Relaxed structures from a DFT study of these cases:
- a 2-atom Ru cluster on monolayer h-BN
- a single Ru adatom on monolayer h-BN
- a 3-atom Ru cluster on monolayer h-BN
- a 4-atom Ru cluster on monolayer h-BN
- a 5-atom Ru cluster on monolayer h-BN
- a 6-atom Ru cluster on monolayer h-BN

They can include metastable forms and reference structures, such as a clean host or a free molecule. Learned potentials proposed many of the starting structures, and made any amorphous part.

A slab (B25N25Ru, net moment 2 μB), relaxed in r2SCAN+rVV10:
51
Lattice="12.4975 0 0 6.2488 10.8232 0 0 0 18.5" pbc="T T F"
N 4.988 2.88 1.92
N 7.509 2.88 1.919
N 6.249 5.063 1.922
B 0 0 2.02
N 1.249 0.721 2.019
N 3.748 0.718 2.004
N 6.249 0.703 1.997
N 8.75 0.718 2.002
N 11.248 0.721 2.019
B 6.249 2.149 2.006
B 3.737 2.158 1.986
B 8.76 2.158 1.984
B 11.25 2.164 2.012
B 13.745 2.164 2.013
N 2.495 2.887 2.004
N 10.002 2.887 2.001
N 12.498 2.886 2.014
B 4.986 4.337 2.006
B 7.512 4.337 2.003
B 10.003 4.333 1.998
B 12.498 4.33 2.006
B 14.992 4.333 2.001
N 3.734 5.06 1.999
N 8.764 5.06 1.995
N 11.252 5.052 2.002
N 13.744 5.052 2.004
B 6.249 6.507 1.986
B 8.754 6.496 1.999
B 11.249 6.495 2.002
B 13.746 6.495 2.004
B 16.241 6.496 2.002
N 4.997 7.219 2.005
N 7.501 7.219 2.003
N 10.001 7.218 2.003
N 12.497 7.215 2.004
N 14.994 7.218 2.005
B 7.499 8.66 2.014
B 9.998 8.658 2.007
B 12.498 8.657 2.003
B 14.997 8.658 2.007
B 17.496 8.66 2.014
N 6.249 9.381 2.02
N 8.748 9.38 2.016
N 11.247 9.376 2.004
N 13.748 9.376 2.003
N 16.247 9.38 2.015
B 8.747 10.822 2.014
B 11.249 10.817 2
B 13.747 10.817 2
B 16.248 10.821 2.013
Ru 6.248 3.599 3.772

A slab (B25N25Ru, net moment 2 μB), relaxed in PBEsol:
51
Lattice="12.5185 0 0 6.2592 10.8413 0 0 0 18.5311" pbc="T T F"
N 4.997 2.885 1.928
N 7.522 2.885 1.928
N 6.259 5.072 1.929
B 0 0 2.017
N 1.251 0.722 2.017
N 3.754 0.718 2.007
N 6.259 0.701 2.006
N 8.765 0.718 2.006
N 11.267 0.722 2.016
B 6.259 2.15 2.016
B 3.742 2.16 1.994
B 8.777 2.16 1.993
B 11.269 2.168 2.013
B 13.768 2.168 2.013
N 2.499 2.891 2.007
N 10.02 2.891 2.006
N 12.518 2.891 2.013
B 4.992 4.346 2.016
B 7.527 4.346 2.016
B 10.021 4.341 2.005
B 12.518 4.337 2.007
B 15.016 4.341 2.006
N 3.737 5.07 2.007
N 8.781 5.07 2.006
N 11.271 5.061 2.005
N 13.766 5.061 2.006
B 6.259 6.521 1.994
B 8.77 6.508 2.006
B 11.268 6.506 2.005
B 13.769 6.506 2.005
B 16.267 6.508 2.006
N 5.005 7.231 2.007
N 7.514 7.231 2.007
N 10.018 7.23 2.006
N 12.519 7.228 2.006
N 15.019 7.231 2.006
B 7.512 8.675 2.013
B 10.015 8.673 2.007
B 12.518 8.671 2.005
B 15.022 8.673 2.007
B 17.525 8.675 2.013
N 6.259 9.396 2.017
N 8.763 9.396 2.014
N 11.266 9.391 2.006
N 13.771 9.391 2.006
N 16.274 9.396 2.014
B 8.762 10.839 2.013
B 11.267 10.834 2.006
B 13.77 10.834 2.005
B 16.276 10.84 2.013
Ru 6.259 3.61 3.709

A slab (B25N25Ru, net moment 2 μB), relaxed in rev-vdW-DF2:
51
Lattice="12.5465 0 0 6.2732 10.8656 0 0 0 18.5725" pbc="T T F"
N 5.009 2.892 1.938
N 7.537 2.893 1.938
N 6.273 5.081 1.939
B 0 0 2.025
N 1.254 0.724 2.023
N 3.762 0.721 2.01
N 6.273 0.705 2.005
N 8.784 0.721 2.009
N 11.292 0.724 2.023
B 3.751 2.166 1.997
B 6.273 2.156 2.018
B 8.795 2.166 1.996
B 11.294 2.173 2.018
B 13.799 2.173 2.019
N 2.505 2.898 2.01
N 10.041 2.898 2.009
N 12.547 2.898 2.02
B 12.547 4.347 2.013
B 5.003 4.355 2.017
B 7.543 4.355 2.016
B 10.043 4.35 2.006
B 15.05 4.35 2.007
N 3.747 5.08 2.006
N 8.799 5.08 2.004
N 11.296 5.072 2.01
N 13.797 5.072 2.011
B 6.273 6.534 1.997
B 8.789 6.522 2.007
B 11.293 6.52 2.011
B 13.8 6.52 2.011
B 16.304 6.522 2.008
N 5.016 7.247 2.01
N 7.53 7.247 2.01
N 10.04 7.246 2.011
N 12.546 7.244 2.013
N 15.053 7.246 2.012
B 7.529 8.694 2.019
B 10.038 8.692 2.014
B 12.546 8.691 2.011
B 15.055 8.692 2.014
B 17.564 8.694 2.019
N 6.273 9.418 2.024
N 8.783 9.417 2.02
N 11.291 9.413 2.011
N 13.802 9.413 2.011
N 16.31 9.417 2.02
B 8.781 10.864 2.019
B 11.293 10.859 2.007
B 13.801 10.859 2.007
B 16.312 10.864 2.018
Ru 6.272 3.616 3.778

A slab (B25N25Ru2, net moment 4 μB), relaxed in r2SCAN+rVV10:
52
Lattice="12.4975 0 0 6.2488 10.8232 0 0 0 18.5" pbc="T T F"
B 2.499 4.327 1.937
B 4.999 4.328 1.944
B 12.497 4.328 1.947
N 3.749 5.048 1.933
N 13.747 5.048 1.935
B 2.499 0.002 2.006
B 4.997 0.009 2.034
B 12.499 0.009 2.037
N 1.252 0.723 1.996
N 3.747 0.722 1.995
N 6.237 0.732 2.045
N 8.747 0.74 1.979
B 1.251 2.167 1.969
B 3.748 2.167 1.967
B 6.246 2.17 1.985
B 8.748 2.17 1.961
B 11.251 2.17 1.991
N 2.5 2.886 1.95
N 4.996 2.889 1.954
N 7.495 2.891 1.957
N 10.001 2.891 1.961
N 12.501 2.889 1.959
B 7.499 4.329 1.954
B 9.998 4.329 1.956
N 6.249 5.051 1.951
N 8.748 5.052 1.957
N 11.248 5.051 1.955
B 3.75 6.484 1.958
B 6.253 6.488 1.976
B 8.748 6.491 1.985
B 11.244 6.489 1.98
B 13.746 6.485 1.961
N 5.001 7.209 1.982
N 7.499 7.215 2
N 9.998 7.215 2.001
N 12.496 7.21 1.988
N 14.997 7.201 1.965
B 5.018 8.641 2.049
B 7.502 8.656 2.028
B 9.994 8.656 2.028
N 8.748 9.38 2.024
N 11.26 0.733 2.052
B 12.479 8.643 2.05
B 14.997 8.626 2.105
N 6.251 9.38 2.057
N 11.245 9.38 2.056
N 13.742 9.373 2.111
N 16.253 9.372 2.106
B 7.503 0.028 2.155
B 9.993 0.028 2.167
Ru 13.94 9.764 4.278
Ru 16.085 9.768 4.257

A slab (B25N25Ru2, net moment 4 μB), relaxed in r2SCAN+rVV10:
52
Lattice="12.4975 0 0 6.2488 10.8232 0 0 0 18.5" pbc="T T F"
B 2.499 0.002 2.007
B 4.999 0 1.984
B 9.998 -0.001 1.981
B 12.497 0.002 2.002
N 1.249 0.723 2.009
N 3.749 0.722 1.998
N 6.248 0.719 1.975
N 8.749 0.719 1.971
N 11.248 0.721 1.989
B 1.249 2.165 2.01
B 3.749 2.164 2.008
B 6.247 2.159 1.99
B 8.747 2.159 1.981
B 11.249 2.163 1.994
N 2.499 2.886 2.01
N 4.999 2.885 2.01
N 7.496 2.874 1.98
N 9.997 2.882 1.987
N 12.497 2.886 2.006
B 4.991 4.326 2.023
B 12.5 4.329 1.995
B 14.995 4.328 2.004
N 3.746 5.051 2.007
N 6.242 5.052 2.039
N 11.252 5.053 1.988
N 13.748 5.051 1.99
B 6.242 6.498 2.017
B 11.252 6.498 1.982
B 13.748 6.494 1.982
B 16.244 6.494 1.995
N 4.997 7.216 1.994
N 7.495 7.22 2.036
N 10.008 7.224 1.981
N 12.5 7.216 1.972
N 14.997 7.216 1.983
B 7.498 8.666 2.021
B 10.002 8.663 1.99
B 12.498 8.659 1.973
B 14.997 8.659 1.978
B 17.496 8.661 1.994
N 6.248 9.382 2.006
N 8.748 9.382 2.009
N 11.249 9.382 1.976
N 13.748 9.379 1.97
N 16.247 9.38 1.982
B 13.747 10.822 1.972
B 7.487 4.308 2.069
B 10.018 4.318 2.059
N 8.746 5.052 2.054
B 8.761 6.515 2.068
Ru 8.266 5.326 4.166
Ru 9.872 4.401 5.258

A slab (B25N25Ru2, net moment 4 μB), relaxed in r2SCAN+rVV10:
52
Lattice="12.4975 0 0 6.2488 10.8232 0 0 0 18.5" pbc="T T F"
B 0 0 1.991
B 2.499 0.002 2.011
B 5 0.002 2.007
B 7.499 0.001 1.985
B 9.998 0 1.979
N 1.25 0.722 2.001
N 3.749 0.721 2.018
N 6.249 0.722 1.994
N 8.748 0.722 1.979
N 11.248 0.722 1.983
B 1.251 2.163 2.003
B 3.749 2.164 2.011
B 6.247 2.163 1.997
B 8.747 2.162 1.981
B 11.249 2.162 1.986
N 2.5 2.885 2.007
N 4.999 2.885 2.004
N 7.497 2.884 1.989
N 9.998 2.884 1.975
N 12.498 2.884 1.997
B 2.501 4.329 2.001
B 4.998 4.329 1.999
B 7.492 4.324 2.005
B 9.997 4.321 2.001
B 12.504 4.325 2.012
N 8.746 5.044 2.018
N 11.249 5.045 2.028
N 3.749 5.05 1.992
N 6.247 5.05 1.999
N 13.749 5.05 2.001
B 3.749 6.494 1.983
B 6.243 6.495 1.99
B 13.754 6.495 1.986
N 4.996 7.216 1.979
N 7.486 7.22 1.988
N 12.51 7.22 1.978
N 15 7.216 1.976
B 7.493 8.66 1.997
B 12.503 8.661 1.99
B 14.998 8.659 1.977
B 17.495 8.659 1.98
N 6.247 9.382 1.986
N 8.745 9.382 2.01
N 11.251 9.382 2.007
N 13.749 9.382 1.979
N 16.247 9.381 1.977
B 8.724 6.493 2.068
B 11.273 6.494 2.062
N 9.998 7.212 2.059
B 9.998 8.68 2.073
Ru 10.011 6.632 4.164
Ru 9.956 8.466 5.284

A slab (B25N25Ru2, net moment 4 μB), relaxed in r2SCAN+rVV10:
52
Lattice="12.4975 0 0 6.2488 10.8232 0 0 0 18.5" pbc="T T F"
B 12.497 4.329 1.946
N 13.745 5.052 1.932
B 13.745 6.495 1.935
N 12.498 7.215 1.949
N 14.995 7.217 1.93
B 14.996 8.659 1.944
B 9.997 0 1.957
B 12.495 0.001 1.987
N 1.25 0.721 2.003
N 8.751 0.716 1.961
N 11.249 0.721 1.959
B 8.753 2.162 1.96
B 11.247 2.165 1.957
B 13.74 2.164 1.98
N 2.494 2.887 1.986
N 7.515 2.876 1.976
N 10.004 2.886 1.959
N 12.498 2.886 1.954
B 10.004 4.329 1.989
B 14.988 4.333 1.956
N 3.736 5.058 1.957
N 11.252 5.052 1.957
B 6.244 6.518 2.045
B 8.758 6.491 2.036
B 11.25 6.493 1.968
B 16.239 6.5 1.952
N 4.995 7.22 1.978
N 10.001 7.217 1.996
B 7.498 8.663 2.03
B 9.999 8.658 2.008
B 12.499 8.657 1.968
B 17.494 8.665 1.977
N 6.249 9.38 2.002
N 8.748 9.38 2.027
N 11.248 9.377 1.997
N 13.748 9.376 1.957
N 16.247 9.38 1.953
B 8.744 10.821 2.031
B 11.254 10.817 2.038
B 13.75 10.818 1.991
N 3.748 0.72 2.058
N 6.251 0.705 2.055
B 3.726 2.157 2.051
N 4.99 2.886 2.108
B 4.971 4.346 2.097
N 6.245 5.059 2.101
N 8.764 5.057 2.051
N 7.5 7.217 2.057
B 6.276 2.155 2.165
B 7.521 4.31 2.167
Ru 5.442 2.848 4.264
Ru 6.509 4.707 4.251

A slab (B25N25Ru2, net moment 4 μB), relaxed in r2SCAN+rVV10:
52
Lattice="12.4975 0 0 6.2488 10.8232 0 0 0 18.5" pbc="T T F"
B 0 0 1.978
B 2.498 0.002 1.988
B 4.998 0.008 2.018
B 7.503 0.005 1.993
B 9.999 0.001 1.979
N 1.25 0.722 1.982
N 3.748 0.723 2.002
N 6.249 0.723 2.008
N 8.751 0.724 1.981
N 11.249 0.721 1.976
B 1.25 2.164 1.988
B 3.749 2.167 2
B 6.249 2.166 2.004
B 8.748 2.165 1.988
B 11.248 2.164 1.982
N 2.5 2.886 1.993
N 4.999 2.887 2.004
N 7.498 2.886 1.996
N 9.998 2.884 1.984
N 12.498 2.884 1.985
B 2.501 4.328 2.003
B 4.999 4.329 2.002
B 7.497 4.329 2
B 9.996 4.324 1.997
B 12.497 4.324 2.002
N 8.747 5.05 2.002
N 11.246 5.039 2
N 13.747 5.048 2.011
N 3.749 5.051 2.002
N 6.248 5.051 1.998
B 3.752 6.493 1.998
B 6.247 6.493 1.991
B 8.741 6.491 2.005
N 4.999 7.215 1.985
N 7.496 7.215 1.99
N 9.991 7.216 2.014
N 14.999 7.216 2.004
B 5 8.658 1.982
B 7.495 8.658 1.981
B 9.989 8.662 2
B 15.002 8.661 1.993
N 6.249 9.38 1.977
N 8.745 9.381 1.978
N 11.243 9.384 2.031
N 13.758 9.389 1.985
N 16.249 9.381 1.98
B 11.236 6.474 2.07
B 13.766 6.483 2.067
N 12.495 7.218 2.061
B 12.512 8.679 2.065
Ru 11.949 7.572 4.161
Ru 13.445 6.637 5.384

A slab (B25N25Ru2, net moment 4 μB), relaxed in r2SCAN+rVV10:
52
Lattice="12.4975 0 0 6.2488 10.8232 0 0 0 18.5" pbc="T T F"
B 5 -0.001 2.01
B 7.497 -0.001 2.008
N 1.25 0.717 2.04
N 3.75 0.721 2.01
N 6.248 0.721 2.001
N 8.746 0.72 2.009
N 11.245 0.715 2.021
B 3.756 2.166 1.985
B 6.249 2.164 1.986
B 8.742 2.165 1.996
N 2.513 2.891 1.969
N 5.002 2.887 1.972
N 7.496 2.887 1.98
N 9.986 2.89 1.994
B 2.505 4.332 1.978
B 5.001 4.33 1.968
B 7.498 4.329 1.976
B 9.993 4.33 1.994
N 3.752 5.053 1.967
N 6.249 5.052 1.967
N 8.747 5.053 1.978
N 11.245 5.052 2.001
N 13.75 5.053 1.993
B 3.75 6.494 1.977
B 6.249 6.494 1.974
B 8.748 6.494 1.987
B 11.247 6.496 2.004
B 13.748 6.496 1.998
N 4.999 7.216 1.975
N 7.499 7.216 1.981
N 9.998 7.216 1.997
N 12.498 7.215 2.011
N 14.997 7.215 1.987
B 4.997 8.656 1.986
B 7.5 8.656 1.993
B 10 8.657 2.009
B 12.497 8.658 2.014
B 14.995 8.657 1.999
N 6.249 9.377 1.986
N 8.749 9.379 2.01
N 11.248 9.379 2.016
N 13.747 9.379 2.01
N 16.245 9.378 1.996
B 6.247 10.815 2.009
B 8.754 10.819 2.025
B 16.24 10.818 2.012
B 1.275 2.167 2.062
B 11.225 2.164 2.068
N 12.498 2.883 2.053
B 12.498 4.351 2.059
Ru 12.548 2.285 4.162
Ru 12.438 4.09 5.322

A slab (B25N25Ru2, net moment 4 μB), relaxed in PBEsol:
52
Lattice="12.5185 0 0 6.2592 10.8413 0 0 0 18.5311" pbc="T T F"
N 11.269 0.722 1.95
N 12.519 2.891 1.945
B 12.517 4.337 1.935
N 13.767 5.061 1.921
B 13.768 6.506 1.924
N 12.518 7.228 1.939
N 15.019 7.23 1.921
B 15.021 8.674 1.936
N 16.274 9.396 1.945
B 10.014 0 1.95
B 12.516 0.001 1.979
N 1.252 0.723 1.997
N 8.767 0.716 1.964
B 8.769 2.165 1.973
B 11.266 2.168 1.95
B 13.763 2.167 1.973
N 2.496 2.893 1.984
N 7.532 2.879 2.01
N 10.022 2.891 1.964
B 10.021 4.337 1.999
B 15.012 4.341 1.954
N 3.74 5.068 1.971
N 11.271 5.061 1.953
B 8.773 6.502 2.05
B 11.269 6.504 1.963
B 16.265 6.512 1.955
N 5.002 7.233 1.984
N 10.017 7.229 1.997
B 7.511 8.677 2.032
B 10.016 8.672 2.007
B 12.52 8.671 1.963
B 17.523 8.68 1.973
N 6.259 9.396 1.998
N 8.762 9.396 2.028
N 11.266 9.393 1.996
N 13.771 9.391 1.953
B 8.759 10.839 2.031
B 11.274 10.834 2.048
B 13.774 10.836 1.998
N 3.754 0.72 2.068
N 6.263 0.704 2.078
B 3.73 2.16 2.058
N 4.997 2.891 2.109
B 4.976 4.355 2.113
N 6.255 5.069 2.108
N 8.781 5.066 2.08
B 6.254 6.531 2.058
N 7.512 7.23 2.069
B 6.289 2.158 2.207
B 7.535 4.316 2.208
Ru 5.433 2.849 4.218
Ru 6.507 4.712 4.216

A slab (B25N25Ru2, net moment 4 μB), relaxed in rev-vdW-DF2:
52
Lattice="12.5465 0 0 6.2732 10.8656 0 0 0 18.5725" pbc="T T F"
B 12.545 4.346 1.948
N 13.799 5.072 1.936
B 13.799 6.52 1.938
N 15.054 7.245 1.936
B 15.055 8.693 1.948
B 10.036 0.001 1.961
B 12.544 0.001 1.989
N 1.254 0.724 2.004
N 8.785 0.719 1.97
N 11.293 0.724 1.962
B 8.787 2.171 1.974
B 11.291 2.174 1.961
B 13.794 2.172 1.982
N 2.503 2.899 1.991
N 7.545 2.887 2.004
N 10.043 2.898 1.97
N 12.546 2.897 1.957
B 10.043 4.346 1.998
B 15.047 4.349 1.964
N 3.751 5.078 1.975
N 11.296 5.072 1.961
B 8.792 6.516 2.043
B 11.294 6.519 1.97
B 16.303 6.525 1.964
N 5.014 7.249 1.991
N 10.04 7.245 1.997
N 12.547 7.243 1.951
B 7.528 8.697 2.031
B 10.039 8.692 2.007
B 12.548 8.691 1.97
B 17.562 8.699 1.982
N 6.273 9.417 2.004
N 8.782 9.417 2.026
N 11.292 9.414 1.998
N 13.802 9.412 1.961
N 16.31 9.417 1.957
B 8.779 10.863 2.031
B 11.299 10.859 2.043
B 13.804 10.86 1.998
N 3.763 0.722 2.063
N 6.276 0.707 2.067
B 3.74 2.165 2.061
N 5.008 2.898 2.129
B 4.99 4.363 2.112
N 6.268 5.08 2.129
N 8.799 5.077 2.066
B 6.268 6.544 2.062
N 7.529 7.246 2.063
B 6.301 2.163 2.193
B 7.551 4.327 2.195
Ru 5.463 2.843 4.282
Ru 6.547 4.716 4.278

A slab (B25N25Ru2, net moment 4 μB), relaxed in PBEsol:
52
Lattice="12.5185 0 0 6.2592 10.8413 0 0 0 18.5311" pbc="T T F"
N 11.268 0.722 1.943
B 0 0 1.955
B 2.503 0.002 1.983
B 5.006 0.008 2.022
B 7.516 0.006 1.986
B 10.016 0.001 1.951
N 1.252 0.722 1.965
N 3.754 0.726 1.999
N 6.259 0.725 2.003
N 8.766 0.726 1.955
B 1.252 2.167 1.974
B 3.756 2.17 1.999
B 6.259 2.169 1.995
B 8.763 2.168 1.961
B 11.266 2.166 1.951
N 2.504 2.89 1.995
N 5.007 2.892 2.006
N 7.51 2.891 1.98
N 10.014 2.887 1.955
N 12.519 2.886 1.964
B 2.505 4.333 2.024
B 5.007 4.337 2.014
B 7.51 4.336 1.994
B 10.012 4.329 1.984
B 12.517 4.329 2.001
N 11.263 5.042 2
N 3.755 5.06 2.033
N 6.258 5.059 2.004
N 8.761 5.058 2
N 13.77 5.051 2.044
B 3.759 6.505 2.023
B 6.258 6.504 1.996
B 8.755 6.502 2.019
N 5.008 7.228 1.992
N 7.508 7.228 1.996
N 15.029 7.232 2.045
B 5.009 8.674 1.972
B 7.509 8.673 1.982
B 10.007 8.677 2.026
B 15.028 8.679 2.001
N 6.26 9.396 1.963
N 8.76 9.398 1.987
N 13.784 9.407 2.003
N 16.278 9.398 1.963
B 11.251 6.48 2.111
N 10.005 7.229 2.051
N 12.514 7.23 2.074
B 12.532 8.698 2.115
N 11.26 9.403 2.054
B 13.792 6.492 2.155
Ru 12.073 7.485 4.112
Ru 13.722 6.527 5.08

A slab (B25N25Ru2, net moment 4 μB), relaxed in rev-vdW-DF2:
52
Lattice="12.5465 0 0 6.2732 10.8656 0 0 0 18.5725" pbc="T T F"
B 0 0 1.982
B 2.508 0.002 1.996
B 5.017 0.007 2.026
B 7.532 0.005 1.998
B 10.038 0.001 1.979
N 1.255 0.724 1.987
N 3.763 0.726 2.009
N 6.273 0.725 2.015
N 8.785 0.727 1.982
N 11.293 0.724 1.978
B 1.255 2.172 1.992
B 3.764 2.175 2.007
B 6.273 2.174 2.01
B 8.783 2.173 1.99
B 11.291 2.172 1.984
N 2.509 2.897 1.998
N 5.018 2.898 2.011
N 7.527 2.897 2.001
N 10.037 2.895 1.985
N 12.547 2.895 1.988
B 2.512 4.344 2.007
B 5.018 4.346 2.01
B 7.526 4.345 2.006
B 10.035 4.341 2.001
B 12.545 4.341 2.004
N 3.764 5.071 2.009
N 6.272 5.071 2.006
N 8.781 5.069 2.009
N 11.29 5.058 2.007
N 13.802 5.068 2.014
B 3.766 6.519 2.003
B 6.271 6.519 1.998
B 8.775 6.517 2.014
N 5.019 7.244 1.99
N 7.525 7.244 1.997
N 10.03 7.245 2.032
N 15.058 7.245 2.008
B 5.019 8.693 1.984
B 7.525 8.692 1.989
B 10.029 8.696 2.016
B 15.06 8.697 1.995
N 6.273 9.417 1.982
N 8.78 9.418 1.99
N 11.287 9.42 2.044
N 13.812 9.425 1.996
N 16.313 9.418 1.979
B 11.277 6.498 2.101
B 13.823 6.507 2.08
N 12.545 7.245 2.106
B 12.559 8.716 2.096
Ru 12.06 7.556 4.205
Ru 13.533 6.649 5.461

A slab (B25N25Ru3, net moment 6 μB), relaxed in r2SCAN+rVV10:
53
Lattice="12.4975 0 0 6.2488 10.8232 0 0 0 18.5" pbc="T T F"
B 0.002 0.004 1.994
B 2.501 -0.001 1.975
B 7.498 0 1.964
B 9.996 0.003 2
N 1.251 0.722 1.984
N 3.75 0.72 1.97
N 6.248 0.72 1.956
N 8.748 0.722 1.974
N 11.248 0.722 1.994
B 1.247 2.161 1.998
B 3.75 2.159 1.994
B 6.252 2.16 1.969
B 8.749 2.164 1.969
B 11.248 2.165 1.986
N 2.498 2.881 2.018
N 5.001 2.88 1.994
N 7.5 2.884 1.963
N 9.999 2.885 1.972
N 12.498 2.886 1.994
B 7.501 4.327 1.967
B 9.998 4.328 1.968
B 12.494 4.33 1.998
N 6.253 5.049 1.987
N 8.749 5.05 1.961
N 11.246 5.051 1.974
N 13.742 5.052 2.029
B 6.263 6.49 2.03
B 8.752 6.492 1.968
B 11.246 6.494 1.968
B 13.744 6.5 2.026
N 7.503 7.217 1.987
N 9.998 7.216 1.958
N 12.493 7.216 1.974
B 7.502 8.661 1.987
B 9.999 8.659 1.961
B 12.496 8.658 1.966
B 14.989 8.659 2.018
B 17.5 8.674 2.037
N 6.253 9.386 2.004
N 8.749 9.38 1.969
N 11.247 9.38 1.955
N 13.744 9.383 1.966
N 16.244 9.384 2.029
B 11.248 10.821 1.959
B 5.01 4.319 2.054
B 14.983 4.322 2.065
N 3.747 5.031 2.146
N 5.01 7.226 2.073
N 14.984 7.223 2.066
B 16.239 6.506 2.28
Ru 4.591 7.096 4.334
Ru 3.721 4.892 4.499
Ru 4.036 6.025 6.391

A slab (B25N25Ru3, net moment 8 μB), relaxed in r2SCAN+rVV10:
53
Lattice="12.4975 0 0 6.2488 10.8232 0 0 0 18.5" pbc="T T F"
B 2.5 0 1.949
N 1.254 0.723 1.943
N 3.745 0.723 1.948
B 1.252 2.166 1.936
B 3.747 2.165 1.938
N 2.5 2.886 1.924
N 4.996 2.888 1.944
N 12.501 2.889 1.945
B 2.5 4.327 1.935
B 4.999 4.329 1.946
B 12.498 4.329 1.947
N 3.75 5.047 1.943
N 13.747 5.047 1.942
B 0.008 0.006 1.994
B 4.991 0.003 2
N 11.264 0.732 2.045
B 6.241 2.168 1.999
B 8.752 2.182 2.027
B 11.255 2.17 1.995
N 7.495 2.892 2.01
N 10.004 2.893 1.993
B 7.498 4.333 1.981
B 10 4.333 1.975
N 6.249 5.05 1.963
N 8.748 5.052 1.976
N 11.248 5.051 1.964
B 3.75 6.486 1.992
B 6.251 6.491 1.974
B 8.748 6.494 1.974
B 11.245 6.491 1.982
B 13.748 6.484 1.995
N 5.003 7.207 1.99
N 7.499 7.215 1.976
N 9.997 7.215 1.978
N 12.495 7.209 2.009
N 14.998 7.196 2.044
B 5.012 8.647 2.022
B 7.502 8.657 1.981
B 9.994 8.658 1.978
B 12.48 8.653 2.029
N 6.256 9.381 2.007
N 8.748 9.38 1.966
N 11.239 9.381 1.998
N 6.231 0.73 2.052
N 8.747 0.741 2.088
N 13.731 9.369 2.089
N 16.264 9.371 2.08
B 7.483 0.01 2.215
B 10.015 0.008 2.211
B 14.996 8.64 2.209
Ru 8.24 0.596 4.393
Ru 14.122 8.991 4.39
Ru 16.408 9.887 4.38

A slab (B25N25Ru3, net moment 6 μB), relaxed in r2SCAN+rVV10:
53
Lattice="12.4975 0 0 6.2488 10.8232 0 0 0 18.5" pbc="T T F"
N 8.747 9.381 1.949
B 0.002 0 1.969
B 2.498 0.001 1.95
B 4.993 0.006 1.975
B 7.494 0.02 2.043
N 1.251 0.721 1.957
N 3.748 0.722 1.95
N 6.244 0.727 1.99
N 8.75 0.725 2.045
N 11.251 0.724 1.989
B 1.251 2.163 1.969
B 3.749 2.165 1.954
B 6.246 2.171 1.979
B 8.748 2.169 2.016
B 11.249 2.164 1.996
N 2.501 2.881 1.961
N 4.998 2.886 1.959
N 7.498 2.887 1.993
N 9.998 2.886 2.011
N 12.497 2.883 1.988
B 2.502 4.324 1.987
B 4.997 4.33 1.957
B 7.496 4.331 1.978
B 9.994 4.327 2.015
B 12.503 4.323 2.025
N 3.751 5.046 1.959
N 11.246 5.048 2.045
N 13.749 5.034 2.044
N 6.249 5.051 1.956
N 8.747 5.051 1.992
B 3.751 6.492 1.954
B 6.247 6.495 1.956
B 8.741 6.493 1.977
B 11.228 6.488 2.042
N 5.004 7.216 1.959
N 7.498 7.216 1.957
N 9.991 7.217 1.989
N 15.012 7.207 1.956
B 5.005 8.659 1.988
B 7.498 8.659 1.953
B 9.99 8.661 1.974
N 6.254 9.382 1.961
N 11.238 9.386 1.988
N 16.263 9.388 2.047
B 16.255 10.821 2.026
N 12.483 7.216 2.112
B 12.475 8.671 2.093
N 13.74 9.392 2.113
B 13.779 6.484 2.177
B 15.022 8.636 2.178
Ru 12.999 7.02 4.306
Ru 14.167 9.039 4.308
Ru 14.572 7.455 5.988

A slab (B25N25Ru3, net moment 6 μB), relaxed in r2SCAN+rVV10:
53
Lattice="12.4975 0 0 6.2488 10.8232 0 0 0 18.5" pbc="T T F"
B 9.997 4.329 1.949
N 11.246 5.052 1.944
B 11.246 6.495 1.945
N 12.496 7.216 1.944
B 12.497 8.659 1.95
B 7.497 0.001 1.954
B 9.995 0.002 1.974
N 1.248 0.719 2.046
N 6.25 0.717 1.962
N 8.749 0.721 1.952
N 11.247 0.721 1.988
B 6.252 2.163 1.962
B 8.746 2.166 1.953
B 11.241 2.164 1.973
B 13.727 2.158 2.042
N 5.015 2.877 1.979
N 7.504 2.887 1.961
N 9.998 2.886 1.953
N 12.491 2.887 1.985
B 7.505 4.33 1.992
B 12.49 4.332 1.969
N 8.753 5.052 1.96
N 13.737 5.056 1.983
B 6.258 6.492 2.029
B 8.751 6.493 1.968
B 13.741 6.5 1.969
B 16.242 6.514 2.04
N 5 7.219 2.045
N 7.501 7.217 1.988
N 9.999 7.215 1.953
N 14.993 7.221 1.984
B 7.5 8.658 1.995
B 10 8.657 1.969
B 14.994 8.665 1.973
B 17.496 8.663 2.013
N 6.249 9.38 2.009
N 8.748 9.377 1.989
N 11.249 9.375 1.961
N 13.747 9.38 1.953
N 16.246 9.381 1.987
B 8.754 10.817 2.031
B 11.25 10.818 1.994
B 18.743 10.821 2.014
N 3.751 0.704 2.057
N 2.485 2.887 2.116
B 14.974 4.342 2.094
N 3.742 5.063 2.113
N 6.265 5.058 2.055
B 3.781 2.154 2.191
B 5.024 4.307 2.189
Ru 2.978 2.705 4.314
Ru 4.147 4.729 4.312
Ru 4.516 3.169 6.017

A slab (B25N25Ru3, net moment 8 μB), relaxed in PBEsol:
53
Lattice="12.5185 0 0 6.2592 10.8413 0 0 0 18.5311" pbc="T T F"
B 2.504 0 1.915
N 1.256 0.725 1.912
N 3.751 0.725 1.914
B 1.254 2.17 1.899
B 3.753 2.169 1.898
N 2.504 2.891 1.878
N 5.004 2.893 1.911
N 12.522 2.894 1.917
B 2.504 4.334 1.899
B 5.007 4.336 1.916
B 12.519 4.336 1.917
N 3.756 5.055 1.916
N 6.259 5.059 1.938
N 11.267 5.06 1.94
N 13.77 5.055 1.913
N 8.762 9.396 1.937
B 0.008 0.007 1.997
B 4.999 0.005 1.997
B 6.249 2.172 1.996
B 11.275 2.173 2.001
N 7.505 2.898 2.014
N 10.022 2.9 2.011
B 7.51 4.341 1.965
B 10.017 4.341 1.965
N 8.763 5.061 1.959
B 3.756 6.495 1.998
B 6.262 6.501 1.963
B 8.763 6.505 1.952
B 11.263 6.501 1.966
B 13.772 6.494 1.997
N 5.012 7.217 2.008
N 7.512 7.227 1.958
N 10.014 7.227 1.959
N 12.515 7.219 2.014
B 7.516 8.672 1.964
B 10.01 8.672 1.963
N 6.268 9.397 2.013
N 11.255 9.397 2.008
N 6.238 0.734 2.071
N 11.287 0.735 2.075
B 8.766 2.194 2.076
N 15.023 7.204 2.073
B 5.028 8.657 2.073
B 12.494 8.663 2.073
N 8.763 0.748 2.181
N 13.749 9.384 2.177
N 16.295 9.383 2.178
B 7.487 0.018 2.301
B 10.042 0.012 2.304
B 15.019 8.643 2.3
Ru 8.318 0.622 4.359
Ru 14.074 9.066 4.356
Ru 16.402 9.828 4.356
